Relaxed point defects in TiSiAs4Cs4 (I222)

Each is one defect in a periodic cell, named by the atoms that it adds and removes. Nearby atoms may have rearranged, and its site needn't be the most stable one. Unless it was free, the lattice is the bulk crystal's, which may come from another functional.

One As vacancy (As19Cs20Si5Ti5, charge +1), relaxed in r2SCAN+rVV10:
49
Lattice="-3.8623 7.2398 9.4749 3.8623 7.2398 -9.4749 -11.587 7.2398 -3.1583" pbc="T T T"
Ti -7.763 14.391 -12.501
Cs -4.999 12.142 -11.06
Si -7.654 14.507 -9.644
As -6.374 13.201 -8.084
As -8.884 15.902 -8.114
As -2.617 8.578 -7.853
Cs 1.026 9.387 -7.908
Cs -2.621 12.301 -7.819
Ti -7.701 14.497 -6.431
As -2.58 5.908 -4.816
As -5.161 8.569 -4.805
Cs -5.071 12.314 -4.822
As -9.028 13.167 -4.772
Cs -10.391 16.674 -4.817
Cs 1.184 5.092 -4.744
Cs -1.23 9.431 -4.713
Cs -8.869 9.455 -4.673
As -6.429 15.801 -4.738
As -1.235 13.18 -4.559
Ti -3.872 7.227 -3.157
Si -7.736 14.464 -3.23
As -6.469 13.122 -1.699
As -9.044 15.762 -1.697
Cs -1.236 5.059 -1.616
Cs -6.375 9.455 -1.589
Cs -10.432 12.304 -1.599
Cs -2.738 12.284 -1.587
Cs -5.106 16.647 -1.597
As -5.166 5.902 -1.484
As -2.593 8.57 -1.496
Si -3.862 7.224 0.034
Ti -7.743 14.459 -0.028
Cs -8.907 9.429 1.49
Cs -10.373 16.689 1.54
As -2.567 5.9 1.558
As -5.152 8.558 1.566
Cs -1.187 9.412 1.601
Cs -12.789 12.333 1.63
Cs -5.108 12.268 1.551
As -9.039 13.135 1.625
As -1.385 13.074 1.605
Si -7.745 14.472 3.144
Ti -3.838 7.255 3.214
Cs -6.513 9.427 4.783
Cs -10.352 12.266 4.755
As -14.099 13.2 4.812
As -2.559 8.618 4.88
Si -3.808 7.285 6.418
As -5.085 8.592 8.001

One Ti vacancy (As20Cs20Si5Ti4, charge -4), relaxed in r2SCAN+rVV10:
49
Lattice="-3.8623 7.2398 9.4749 3.8623 7.2398 -9.4749 -11.587 7.2398 -3.1583" pbc="T T T"
Cs -5.521 12.621 -11.326
Si -7.705 14.415 -9.244
Cs 1.665 8.93 -8.169
Cs -2.788 12.299 -8.118
As -2.498 8.659 -7.765
As -6.277 13.213 -7.692
As -9.124 15.602 -7.69
Si -3.86 7.327 -6.32
Ti -7.671 14.43 -6.115
As -1.444 13.213 -4.958
As -5.211 8.668 -4.873
As -2.565 5.985 -4.83
Cs -1.039 9.574 -4.72
Cs -10.373 16.585 -4.637
Cs -9.388 8.931 -4.468
Cs -4.941 12.311 -4.526
As -6.427 15.889 -4.499
Cs 1.308 4.755 -4.365
As -8.843 13.007 -4.425
Ti -3.913 7.337 -3.259
Si -7.649 14.517 -2.991
Cs -1.221 5.103 -1.663
As -5.32 6.047 -1.707
Cs -6.709 9.587 -1.674
As -2.608 8.653 -1.634
Cs -10.368 12.344 -1.5
As -6.277 13.283 -1.461
As -8.964 15.909 -1.532
Cs -4.879 16.834 -1.489
Cs -2.205 12.617 -1.311
As -10.37 8.743 -1.097
Si -3.938 7.271 -0.179
Ti -7.67 14.586 0.093
Cs -12.883 11.99 1.182
As -2.743 5.759 1.253
As -5.153 8.65 1.33
Cs -1.211 9.354 1.477
Cs -4.846 12.366 1.645
Cs -10.546 16.812 1.556
As -9.033 13.245 1.66
Cs -8.985 9.507 1.812
As -1.204 12.822 2.138
Ti -3.909 7.188 2.941
As -14.25 12.819 4.172
As -2.458 8.358 4.519
Cs -6.479 9.484 4.497
Cs -10.595 12.362 4.662
Si -3.879 7.172 6.072
As -5.075 8.737 7.406

One Ti vacancy (As20Cs20Si5Ti4, charge -3, atomic moments summing to 0.4 μB), relaxed in r2SCAN+rVV10:
49
Lattice="-3.8623 7.2398 9.4749 3.8623 7.2398 -9.4749 -11.587 7.2398 -3.1583" pbc="T T T"
Cs -5.455 12.611 -11.298
Si -7.733 14.422 -9.23
Cs 1.542 8.968 -8.131
Cs -2.773 12.283 -8.078
As -2.502 8.634 -7.765
As -6.289 13.222 -7.717
As -9.146 15.619 -7.7
Si -3.859 7.295 -6.321
Ti -7.679 14.445 -6.131
As -5.205 8.642 -4.873
As -1.434 13.219 -4.93
As -2.577 5.951 -4.817
Cs -1.082 9.559 -4.71
Cs -4.953 12.294 -4.568
Cs -10.39 16.591 -4.641
Cs -9.266 8.966 -4.508
As -8.844 13.011 -4.45
As -6.423 15.889 -4.53
Cs 1.303 4.781 -4.429
Ti -3.917 7.316 -3.246
Si -7.642 14.514 -3.013
As -5.337 6.051 -1.679
Cs -6.656 9.6 -1.668
Cs -1.188 5.132 -1.648
As -2.624 8.65 -1.618
Cs -10.397 12.374 -1.52
As -6.261 13.285 -1.49
As -8.949 15.905 -1.547
Cs -4.931 16.849 -1.493
Cs -2.269 12.603 -1.342
As -10.45 8.734 -1.144
Si -3.945 7.269 -0.156
Ti -7.663 14.565 0.079
As -2.746 5.762 1.278
Cs -12.882 12.021 1.252
As -5.159 8.649 1.362
Cs -1.202 9.36 1.479
Cs -10.508 16.795 1.547
Cs -4.875 12.347 1.641
As -9.019 13.211 1.646
Cs -8.922 9.46 1.727
As -1.183 12.885 2.061
Ti -3.905 7.199 2.958
As -14.268 12.879 4.246
As -2.438 8.37 4.529
Cs -6.53 9.442 4.587
Cs -10.567 12.345 4.665
Si -3.852 7.177 6.061
As -4.997 8.725 7.454

One Si vacancy (As20Cs20Si4Ti5, charge -4), loosely relaxed in r2SCAN+rVV10:
49
Lattice="-3.8623 7.2398 9.4749 3.8623 7.2398 -9.4749 -11.587 7.2398 -3.1583" pbc="T T T"
Cs -5.514 12.67 -10.833
Cs -2.822 12.127 -7.937
As -2.423 8.45 -7.646
Cs 1.601 9.194 -7.623
As -6.409 13.02 -7.463
As -8.983 16.119 -7.395
Si -3.807 7.14 -6.216
Ti -7.675 14.57 -6.056
Cs -8.967 9.677 -5.081
Cs 1.653 5.437 -4.964
As -1.298 13.108 -4.891
As -5.15 8.483 -4.77
As -2.491 5.812 -4.739
Cs -1.023 9.376 -4.581
Cs -5.103 12.223 -4.516
As -9.093 13.318 -4.39
Cs -10.351 16.925 -4.394
As -6.28 15.807 -4.341
Ti -3.86 7.13 -3.165
Si -7.683 14.542 -2.927
As -10.32 8.872 -2.086
Cs -2.621 12.217 -1.801
Cs -0.979 4.933 -1.66
Cs -6.706 9.37 -1.742
As -5.242 5.824 -1.591
As -2.562 8.47 -1.554
Cs -10.353 12.339 -1.423
As -6.436 13.104 -1.43
As -8.885 15.932 -1.367
Cs -4.863 16.638 -1.261
Si -3.918 7.137 -0.11
Ti -7.667 14.454 0.192
As -1.313 13.009 1.133
As -5.293 8.454 1.322
Cs -9.325 9.205 1.301
As -2.606 5.812 1.374
Cs -12.817 12.351 1.413
Cs -1.222 9.418 1.548
Cs -4.896 12.128 1.612
Cs -10.357 16.669 1.605
As -8.992 13.066 1.776
Ti -3.922 7.207 2.959
Cs -6.724 9.386 4.42
As -14.08 13.314 4.38
As -2.708 8.693 4.518
Cs -10.608 12.169 4.808
Si -3.906 7.3 6.079
As -5.308 8.563 7.498
Ti -3.906 7.324 9.207

One Si vacancy (As20Cs20Si4Ti5, charge -3, atomic moments summing to 0.4 μB), loosely relaxed in r2SCAN+rVV10:
49
Lattice="-3.8623 7.2398 9.4749 3.8623 7.2398 -9.4749 -11.587 7.2398 -3.1583" pbc="T T T"
Cs -5.4 12.66 -10.864
Cs -2.786 12.114 -7.93
As -2.407 8.442 -7.676
Cs 1.53 9.194 -7.648
As -6.493 13.001 -7.518
As -8.928 16.104 -7.46
Si -3.798 7.15 -6.232
Ti -7.688 14.566 -6.06
Cs -8.951 9.691 -5.04
Cs 1.542 5.425 -4.934
As -5.136 8.505 -4.789
As -1.293 13.094 -4.839
As -2.489 5.832 -4.74
Cs -1.035 9.378 -4.584
Cs -5.037 12.25 -4.595
As -9.132 13.341 -4.422
As -6.266 15.782 -4.39
Cs -10.366 16.931 -4.437
Ti -3.862 7.152 -3.162
Si -7.682 14.533 -2.96
As -10.379 8.851 -2.019
Cs -6.692 9.371 -1.741
Cs -2.685 12.242 -1.728
Cs -1.034 4.924 -1.635
As -5.245 5.842 -1.586
As -2.576 8.495 -1.535
As -6.439 13.086 -1.485
Cs -10.371 12.359 -1.433
As -8.862 15.939 -1.404
Cs -4.898 16.664 -1.309
Si -3.927 7.15 -0.093
Ti -7.648 14.446 0.158
As -1.231 12.994 1.192
As -5.313 8.45 1.348
Cs -9.25 9.203 1.324
As -2.633 5.813 1.401
Cs -12.799 12.372 1.421
Cs -1.21 9.378 1.569
Cs -4.931 12.116 1.606
Cs -10.377 16.626 1.587
As -8.964 13.063 1.75
Ti -3.942 7.209 2.992
As -14.041 13.334 4.409
Cs -6.69 9.411 4.468
As -2.729 8.701 4.557
Cs -10.553 12.163 4.785
Si -3.906 7.294 6.112
As -5.319 8.538 7.551
Ti -3.89 7.314 9.212

One interstitial As atom (As21Cs20Si5Ti5, charge +1), loosely relaxed in r2SCAN+rVV10:
51
Lattice="-3.8623 7.2398 9.4749 3.8623 7.2398 -9.4749 -11.587 7.2398 -3.1583" pbc="T T T"
Cs -5.024 12.263 -11.19
Si -7.65 14.441 -9.519
As -6.424 12.993 -8.049
As -2.543 8.664 -7.86
Cs 1.208 9.532 -7.896
Cs -2.635 12.364 -7.916
As -9.102 15.6 -7.874
Ti -7.709 14.181 -6.352
As -7.697 16.978 -6.372
Si -3.782 7.277 -6.342
As -2.459 6.01 -4.803
As -5.119 8.582 -4.845
Cs -4.989 12.18 -4.79
As -6.38 15.621 -4.775
Cs 1.134 4.916 -4.713
Cs -8.878 9.328 -4.698
Cs -1.221 9.566 -4.72
As -1.381 13.265 -4.692
As -8.975 12.99 -4.627
Cs -10.648 16.52 -4.635
Ti -3.828 7.293 -3.169
Si -7.799 14.454 -3.126
Cs -6.423 9.541 -1.664
As -6.326 13.275 -1.714
Cs -1.183 5.129 -1.57
Cs -2.666 12.363 -1.56
As -9.039 15.81 -1.645
Cs -5.068 16.774 -1.601
As -5.146 5.978 -1.519
As -10.281 8.582 -1.507
As -2.609 8.672 -1.521
Cs -10.401 12.256 -1.467
Ti -0.051 0.049 -0.004
Si -3.838 7.295 -0.008
Ti -7.661 14.525 -0.005
As -2.549 5.969 1.507
As -5.049 8.691 1.504
Cs -8.597 9.262 1.451
Cs -5.027 12.382 1.537
Cs -12.855 12.464 1.535
Cs -1.252 9.54 1.646
As -8.872 13.117 1.627
Cs -10.417 16.572 1.552
As -1.392 13.265 1.692
Ti -3.856 7.297 3.155
Cs -6.496 9.553 4.715
As -14.284 13.123 4.682
As -2.574 8.583 4.841
Cs -10.294 12.435 4.762
Si -3.922 7.282 6.331
As -5.171 8.661 7.848

One interstitial As atom (As21Cs20Si5Ti5, charge +3), relaxed in r2SCAN+rVV10:
51
Lattice="-3.8623 7.2398 9.4749 3.8623 7.2398 -9.4749 -11.587 7.2398 -3.1583" pbc="T T T"
Cs -4.896 12.4 -10.96
Si -7.611 14.447 -9.489
Cs -6.432 9.923 -8.103
As -9.123 15.584 -8.05
Cs 1.27 9.302 -8.042
As -6.22 13.345 -7.909
As -2.865 8.519 -7.805
Cs -2.585 12.3 -7.696
Ti -7.732 14.481 -6.319
Cs 1.315 4.883 -4.857
As -2.854 5.849 -4.854
Cs -10.349 16.866 -4.859
As -5.561 8.477 -4.794
Cs -1.197 9.263 -4.789
As -9.242 13.353 -4.723
Cs -5.165 12.16 -4.627
As -1.015 13.095 -4.626
As -6.356 15.616 -4.594
Cs -8.975 9.929 -4.48
Ti -4.079 7.205 -3.155
Ti -11.21 7.283 -3.189
Si -7.843 14.454 -3.148
Cs -1.275 5.069 -1.783
Cs -10.56 12.398 -1.671
As -9.009 15.96 -1.697
As -2.712 8.62 -1.64
Cs -2.696 12.394 -1.562
As -10.307 8.726 -1.451
As -6.78 13.055 -1.496
As -5.163 5.878 -1.394
Cs -6.604 9.353 -1.41
Cs -5.164 16.574 -1.438
Si -3.855 7.298 0.002
Ti -8.086 14.511 0.03
Cs -12.933 11.801 1.298
As -2.57 5.854 1.401
Cs -1.101 9.348 1.426
As -0.94 13.06 1.475
Cs -5.044 12.389 1.568
As -4.986 8.621 1.66
Cs -8.969 9.627 1.705
As -9.643 13.322 1.825
As -11.649 14.594 3.132
Ti -3.629 7.192 3.153
Si -8.004 14.472 3.203
As -13.53 13.318 4.477
As -2.101 8.426 4.822
Cs -6.557 9.251 4.795
Cs -10.24 11.846 5
Si -3.599 7.224 6.279
As -4.845 8.536 7.801

One interstitial As atom (As21Cs20Si5Ti5, charge -1), loosely relaxed in r2SCAN+rVV10:
51
Lattice="-3.8623 7.2398 9.4749 3.8623 7.2398 -9.4749 -11.587 7.2398 -3.1583" pbc="T T T"
Cs -5.034 12.158 -11.133
Si -7.649 14.416 -9.524
As -6.273 13.204 -8.005
As -8.994 15.711 -8.034
Cs 1.154 9.324 -7.94
Cs -2.63 12.366 -7.913
As -2.647 8.631 -7.825
Cs -6.297 9.631 -7.752
Ti -7.636 14.472 -6.365
Si -3.492 7.315 -6.037
As -8.897 13.064 -4.776
Cs -10.375 16.508 -4.795
Cs 1.369 4.934 -4.713
Cs -8.8 9.288 -4.731
Cs -1.107 9.663 -4.747
Cs -5.049 12.328 -4.745
As -1.46 13.297 -4.671
As -6.439 15.849 -4.685
As -4.949 8.582 -4.642
As -2.013 6.207 -4.547
Si -7.687 14.41 -3.186
Ti -3.611 7.298 -3.01
Cs -10.462 12.039 -1.876
As -8.97 15.729 -1.694
As -10.221 8.46 -1.599
Cs -2.643 12.222 -1.593
As -6.51 13.013 -1.642
Cs -1.165 4.993 -1.528
As -4.992 5.881 -1.504
Cs -6.517 9.346 -1.526
Cs -5.141 16.565 -1.532
As -2.438 8.629 -1.314
Ti -0.014 14.414 -0.029
Si -3.812 7.261 0.078
Ti -7.864 14.304 0.075
As -9.968 13.448 1.092
As -5.111 8.658 1.54
Cs -9.072 9.489 1.484
Cs -13.115 12.062 1.546
As -2.611 5.872 1.599
Cs -4.789 12.427 1.564
As -1.17 13.007 1.641
Cs -0.981 9.232 1.811
As -8.053 12.647 2.283
Ti -3.9 7.287 3.196
As -14.247 13.06 4.629
Cs -6.585 9.682 4.674
Cs -10.453 12.517 4.707
As -2.579 8.551 4.859
Si -3.928 7.254 6.325
As -5.197 8.563 7.862

One interstitial As atom (As21Cs20Si5Ti5, charge +2, atomic moments summing to 0.6 μB), loosely relaxed in r2SCAN+rVV10:
51
Lattice="-3.8623 7.2398 9.4749 3.8623 7.2398 -9.4749 -11.587 7.2398 -3.1583" pbc="T T T"
Cs -4.95 12.392 -11.009
Si -7.681 14.446 -9.492
Cs 1.158 9.255 -7.999
As -9.209 15.525 -8.027
Cs -6.368 9.817 -7.936
As -6.267 13.325 -7.944
As -2.71 8.549 -7.808
Cs -2.621 12.294 -7.79
Ti -7.747 14.482 -6.324
As -2.758 5.839 -4.851
Cs 1.298 4.845 -4.805
Cs -10.365 16.79 -4.815
As -5.272 8.592 -4.73
Cs -1.248 9.343 -4.746
Cs -5.104 12.295 -4.681
As -1.14 13.11 -4.659
As -9.15 13.286 -4.689
As -6.429 15.764 -4.657
Cs -8.906 9.815 -4.462
Ti -11.389 7.3 -3.179
Si -7.785 14.496 -3.151
Ti -3.933 7.228 -3.143
Cs -1.22 5.044 -1.722
As -8.978 15.956 -1.673
Cs -2.703 12.301 -1.558
Cs -10.506 12.433 -1.604
As -6.622 13.107 -1.571
As -2.557 8.565 -1.544
As -10.371 8.718 -1.462
Cs -5.134 16.663 -1.522
As -5.174 5.941 -1.425
Cs -6.541 9.388 -1.439
Si -3.815 7.266 0.008
Ti -7.91 14.529 0.019
Cs -12.969 11.714 1.307
As -2.591 5.783 1.434
Cs -1.051 9.323 1.538
As -1.054 13.048 1.513
As -4.954 8.621 1.649
Cs -9 9.636 1.647
Cs -5.029 12.401 1.567
As -9.429 13.351 1.711
As -11.929 14.438 2.996
Ti -3.675 7.139 3.138
Si -7.9 14.501 3.194
As -13.776 13.296 4.559
Cs -6.609 9.294 4.731
As -2.17 8.362 4.856
Cs -10.278 12.081 4.911
Si -3.753 7.208 6.303
As -4.999 8.558 7.778

One interstitial Cs atom (As20Cs21Si5Ti5, charge +1), relaxed in r2SCAN+rVV10:
51
Lattice="-3.8623 7.2398 9.4749 3.8623 7.2398 -9.4749 -11.587 7.2398 -3.1583" pbc="T T T"
Si -7.863 14.498 -9.438
Cs 1.168 9.469 -7.916
As -6.744 13.017 -7.924
As -9.199 15.793 -7.927
As -2.564 8.527 -7.787
Cs -2.066 11.871 -7.701
Si -3.933 7.305 -6.259
Ti -7.867 14.481 -6.276
As -2.718 5.899 -4.754
Cs -5.052 12.443 -4.807
Cs 1.071 5.019 -4.709
As -5.13 8.714 -4.744
Cs -1.248 9.409 -4.656
As -1.323 13.249 -4.66
As -6.571 15.891 -4.674
Cs -10.466 16.683 -4.722
Cs -8.915 9.447 -4.595
As -9.092 13.152 -4.608
Ti -3.919 7.298 -3.104
Si -7.799 14.531 -3.135
Cs -1.244 5.095 -1.573
Cs -6.249 9.81 -1.632
Cs -2.68 12.316 -1.55
As -6.426 13.296 -1.631
As -9.101 15.834 -1.617
Cs -5.136 16.752 -1.582
Cs -9.254 19.324 -1.631
As -2.539 8.59 -1.503
Cs -10.471 12.369 -1.521
As -5.233 6.021 -1.403
As -10.383 8.629 -1.426
Ti -0.079 0.079 0.029
Ti -7.786 14.548 0.03
Si -3.842 7.344 0.059
Cs -7.784 7.369 0.58
As -2.547 6.006 1.564
As -4.907 8.871 1.572
Cs -1.197 9.525 1.645
Cs -12.955 12.324 1.62
Cs -5.101 12.444 1.608
As -1.414 13.227 1.632
Cs -10.474 16.691 1.646
As -9.19 13.36 1.697
Cs -9.737 10.011 1.779
Ti -3.834 7.367 3.216
Cs -6.656 9.45 4.693
As -14.266 13.182 4.72
As -2.549 8.623 4.895
Cs -10.528 12.493 4.891
Si -3.914 7.326 6.36
As -5.221 8.654 7.85

One interstitial Ti atom (As20Cs20Si5Ti6, charge +4), loosely relaxed in r2SCAN+rVV10:
51
Lattice="-3.8623 7.2398 9.4749 3.8623 7.2398 -9.4749 -11.587 7.2398 -3.1583" pbc="T T T"
Cs -5.078 12.099 -11.041
Si -7.674 14.384 -9.415
Cs 1.437 9.67 -7.894
Cs -2.697 12.372 -7.858
As -6.446 13.023 -7.881
As -9.113 15.602 -7.94
As -2.752 8.646 -7.848
Ti -7.799 14.309 -6.245
As -5.158 8.341 -4.878
Cs -1.206 9.534 -4.765
Cs 1.233 4.809 -4.699
Cs -8.874 9.279 -4.72
Cs -5.066 12.087 -4.726
As -1.368 13.314 -4.738
Cs -10.334 16.59 -4.723
As -8.973 12.902 -4.561
As -6.568 15.706 -4.58
Ti -3.876 7.116 -3.201
Si -7.727 14.292 -3.088
As -2.644 8.603 -1.679
Cs -6.663 9.65 -1.684
Cs -2.491 12.167 -1.635
As -6.132 13.233 -1.562
As -9.061 15.532 -1.557
Cs -1.217 5.097 -1.53
As -5.389 6.209 -1.511
Cs -10.52 12.156 -1.534
Cs -5.252 16.907 -1.46
As -10.255 8.504 -1.432
Si -4.051 7.575 -0.067
Ti -7.626 14.313 -0.006
Cs -13.015 12.238 1.448
As -2.945 6.204 1.496
Cs -1.127 9.348 1.518
Cs -4.132 13.303 1.464
Cs -10.428 16.605 1.526
As -5.194 9.416 1.634
As -8.875 12.763 1.633
Cs -8.962 9.047 1.73
As -0.922 12.891 1.67
Ti -6.665 11.743 2.176
Si -7.716 14.394 3.053
Ti -4.067 7.612 3.194
As -6.46 12.809 4.419
As -14.193 13.095 4.602
Cs -10.572 12.197 4.722
As -2.532 8.523 4.837
Cs -6.869 9.222 5.055
Si -3.915 7.28 6.344
Ti -15.358 14.424 6.337
As -5.136 8.575 7.952

One interstitial Ti atom (As20Cs20Si5Ti6, charge +3, atomic moments summing to 0.9 μB), loosely relaxed in r2SCAN+rVV10:
51
Lattice="-3.8623 7.2398 9.4749 3.8623 7.2398 -9.4749 -11.587 7.2398 -3.1583" pbc="T T T"
Cs -5.091 12.092 -11.033
Si -7.694 14.356 -9.454
As -9.152 15.6 -7.997
As -6.465 13.028 -7.883
As -2.838 8.721 -7.845
Cs -2.713 12.418 -7.841
Ti -7.84 14.332 -6.292
As -2.514 5.649 -4.978
As -5.17 8.333 -4.854
Cs 1.219 4.809 -4.795
Cs -1.192 9.499 -4.787
Cs -5.119 12.11 -4.755
Cs -8.88 9.28 -4.679
As -1.354 13.275 -4.727
Cs -10.38 16.585 -4.745
As -9.001 12.926 -4.593
As -6.643 15.785 -4.638
Ti -3.871 7.117 -3.188
Si -7.766 14.352 -3.138
Ti -11.494 21.624 -3.133
As -2.619 8.58 -1.652
Cs -6.602 9.672 -1.619
Cs -2.52 12.145 -1.622
As -6.179 13.302 -1.63
As -9.125 15.557 -1.576
Cs -1.154 5.07 -1.543
As -5.386 6.194 -1.499
As -10.246 8.486 -1.454
Cs -10.442 12.144 -1.535
Cs -5.309 16.945 -1.477
Si -3.981 7.474 -0.078
Ti -7.661 14.37 -0.047
Cs -4.166 13.59 1.354
As -2.895 6.162 1.519
Cs -1.155 9.353 1.546
Cs -12.962 12.233 1.467
Cs -10.444 16.622 1.545
Cs -2.326 2.488 1.552
As -8.735 12.731 1.642
As -0.93 12.85 1.636
Cs -8.984 9.034 1.676
As -5.152 9.404 1.72
Ti -6.635 11.52 2.406
Si -7.691 14.396 3.078
Ti -4.031 7.576 3.233
As -14.188 13.057 4.601
Cs -10.568 12.232 4.7
As -2.515 8.501 4.869
Cs -6.927 9.113 5.099
Si -3.909 7.249 6.365
As -5.163 8.53 7.957

As in place of one Cs atom (As21Cs19Si5Ti5, charge -2), loosely relaxed in r2SCAN+rVV10:
50
Lattice="-3.8623 7.2398 9.4749 3.8623 7.2398 -9.4749 -11.587 7.2398 -3.1583" pbc="T T T"
Cs -5.101 12.294 -11.159
Si -7.75 14.434 -9.585
As -6.448 13.059 -8.116
Cs 1.161 9.369 -7.958
As -8.987 15.794 -8.047
As -2.788 8.539 -7.856
Cs -2.756 12.288 -7.922
Ti -7.623 14.455 -6.452
Si -3.752 7.158 -6.179
Cs -10.466 16.485 -4.87
Cs -1.252 9.546 -4.799
Cs -5.104 12.171 -4.818
As -8.865 13.09 -4.828
As -6.257 15.745 -4.837
Cs 1.213 4.969 -4.732
As -5.131 8.448 -4.679
Cs -9.031 9.442 -4.704
As -1.554 13.242 -4.666
As -2.296 6.011 -4.626
Si -7.578 14.402 -3.355
Ti -3.786 7.17 -3.052
As -8.741 15.925 -1.937
As -6.424 13.09 -1.704
As -10.354 8.52 -1.643
Cs -6.596 9.415 -1.636
Cs -2.74 12.206 -1.575
As -5.19 5.846 -1.492
Cs -5.083 16.522 -1.531
As -2.575 8.529 -1.39
Cs -0.785 5.177 -1.03
As -10.235 14.283 -0.979
Ti -0.039 14.391 -0.097
Ti -7.979 14.194 -0.017
Si -3.964 7.203 0.058
Cs -12.347 12.424 1.19
Cs -8.942 9.36 1.392
As -5.231 8.632 1.504
As -2.882 5.767 1.61
Cs -5.06 12.364 1.56
As -1.342 13.09 1.575
Cs -1.246 9.386 1.69
Cs -10.357 16.615 1.721
As -8.699 12.798 1.951
Ti -4.031 7.24 3.184
As -14.235 13.025 4.534
Cs -6.576 9.618 4.707
As -2.619 8.498 4.794
Cs -10.449 12.221 4.821
Si -3.953 7.195 6.274
As -5.171 8.58 7.809

As in place of one Cs atom (As21Cs19Si5Ti5, charge -3, atomic moments summing to 0.9 μB), loosely relaxed in r2SCAN+rVV10:
50
Lattice="-3.8623 7.2398 9.4749 3.8623 7.2398 -9.4749 -11.587 7.2398 -3.1583" pbc="T T T"
Cs -5.14 12.383 -11.182
Si -7.79 14.361 -9.59
Cs 1.231 9.286 -7.987
Cs -2.795 12.26 -8.005
As -6.457 13.126 -8.018
As -9.097 15.644 -8.009
As -2.672 8.56 -7.835
Ti -7.71 14.45 -6.31
Si -3.697 7.271 -6.135
Cs -9.097 9.444 -4.782
Cs -1.173 9.529 -4.764
Cs -5.081 12.31 -4.841
As -1.519 13.218 -4.78
As -6.356 15.866 -4.777
Cs -10.343 16.625 -4.799
Cs 1.295 4.961 -4.73
As -5.101 8.589 -4.701
As -2.323 6.025 -4.607
As -8.95 13.136 -4.595
Si -7.598 14.522 -3.211
Ti -3.79 7.273 -3.069
As -8.675 16.076 -1.765
As -10.477 8.507 -1.69
Cs -6.766 9.57 -1.656
As -6.251 13.217 -1.723
As -5.283 5.986 -1.594
Cs -2.683 12.18 -1.64
Cs -5.017 16.73 -1.564
As -2.516 8.556 -1.387
Cs -0.915 5.058 -1.277
Ti -7.814 14.375 -0.152
Ti -0.104 14.368 -0.185
Si -4.009 7.268 -0.025
As -9.987 13.362 0.35
Cs -9.214 9.494 1.343
Cs -13.047 12.065 1.303
As -5.334 8.629 1.415
As -2.915 5.775 1.468
Cs -4.87 12.348 1.542
As -1.256 12.938 1.524
Cs -10.252 16.703 1.634
Cs -0.758 8.75 1.692
As -8.332 12.711 1.997
Ti -4.066 7.271 3.06
As -14.227 13.086 4.441
Cs -6.662 9.601 4.566
Cs -10.517 12.415 4.633
As -2.662 8.539 4.661
Si -3.976 7.234 6.175
As -5.247 8.573 7.683

As in place of one Ti atom (As21Cs20Si5Ti4, charge +1), relaxed in r2SCAN+rVV10:
50
Lattice="-3.8623 7.2398 9.4749 3.8623 7.2398 -9.4749 -11.587 7.2398 -3.1583" pbc="T T T"
Cs -5.097 12.373 -11.109
Si -7.715 14.488 -9.321
Cs 1.229 9.354 -7.931
Cs -2.681 12.246 -7.909
As -6.413 13.136 -7.9
As -9 15.849 -7.887
As -2.548 8.544 -7.817
Ti -7.703 14.476 -6.261
Cs 1.182 5.101 -4.751
As -2.569 5.884 -4.802
As -5.173 8.547 -4.819
Cs -8.946 9.36 -4.701
Cs -1.202 9.429 -4.72
Cs -5.039 12.247 -4.728
As -1.308 13.143 -4.734
As -6.395 15.801 -4.654
Cs -10.432 16.594 -4.727
As -8.993 13.121 -4.648
As -11.585 7.246 -3.158
Ti -3.87 7.239 -3.172
Si -7.703 14.479 -3.14
Cs -1.178 5.125 -1.602
Cs -6.495 9.47 -1.633
Cs -10.406 12.354 -1.555
As -6.402 13.161 -1.633
As -8.972 15.852 -1.639
As -5.188 5.926 -1.529
As -10.432 8.597 -1.498
As -2.612 8.612 -1.521
Cs -2.622 12.377 -1.52
Cs -5.092 16.716 -1.521
Si -3.885 7.241 -0.021
Ti -7.715 14.479 0.009
As -2.596 5.879 1.487
As -5.191 8.566 1.494
Cs -5.092 12.242 1.547
Cs -8.899 9.407 1.565
Cs -1.152 9.352 1.567
Cs -12.77 12.342 1.589
As -9.022 13.129 1.64
Cs -10.385 16.664 1.56
As -1.138 13.129 1.668
Ti -3.881 7.241 3.101
Si -7.724 14.457 3.157
As -14.306 13.132 4.647
As -2.58 8.611 4.726
Cs -6.551 9.402 4.759
Cs -10.352 12.24 4.766
Si -3.865 7.253 6.162
As -5.006 8.603 7.815

As in place of one Ti atom (As21Cs20Si5Ti4, charge -1), relaxed in r2SCAN+rVV10:
50
Lattice="-3.8623 7.2398 9.4749 3.8623 7.2398 -9.4749 -11.587 7.2398 -3.1583" pbc="T T T"
Cs -5.206 12.407 -11.128
Si -7.705 14.476 -9.299
Cs 1.358 9.296 -7.954
Cs -2.707 12.263 -7.97
As -2.536 8.576 -7.806
As -6.37 13.162 -7.817
As -9.049 15.775 -7.81
Si -3.86 7.247 -6.317
Ti -7.698 14.472 -6.213
As -2.557 5.914 -4.82
As -5.18 8.579 -4.828
As -1.355 13.165 -4.82
Cs -9.078 9.303 -4.676
Cs -1.145 9.47 -4.728
Cs -5.017 12.269 -4.666
Cs -10.409 16.628 -4.693
Cs 1.205 5.01 -4.617
As -8.977 13.104 -4.575
As -6.416 15.829 -4.581
As -11.585 7.246 -3.159
Ti -3.872 7.255 -3.2
Si -7.703 14.485 -3.084
Cs -1.198 5.069 -1.631
As -5.203 5.934 -1.586
As -2.592 8.612 -1.568
Cs -6.591 9.461 -1.644
As -6.393 13.168 -1.572
As -8.988 15.855 -1.59
Cs -10.383 12.308 -1.533
Cs -2.514 12.406 -1.506
Cs -5 16.704 -1.511
As -10.339 8.664 -1.29
Si -3.884 7.245 -0.076
Ti -7.711 14.5 0.042
As -2.609 5.859 1.411
As -5.165 8.59 1.426
Cs -1.172 9.39 1.536
Cs -12.785 12.246 1.453
Cs -4.988 12.288 1.574
Cs -10.441 16.704 1.565
Cs -8.891 9.43 1.672
As -9.031 13.163 1.657
As -1.196 13.051 1.847
Ti -3.882 7.227 3.053
As -14.249 13.045 4.462
As -2.535 8.532 4.652
Cs -6.558 9.422 4.655
Cs -10.455 12.278 4.736
Si -3.881 7.234 6.139
As -5.11 8.655 7.612
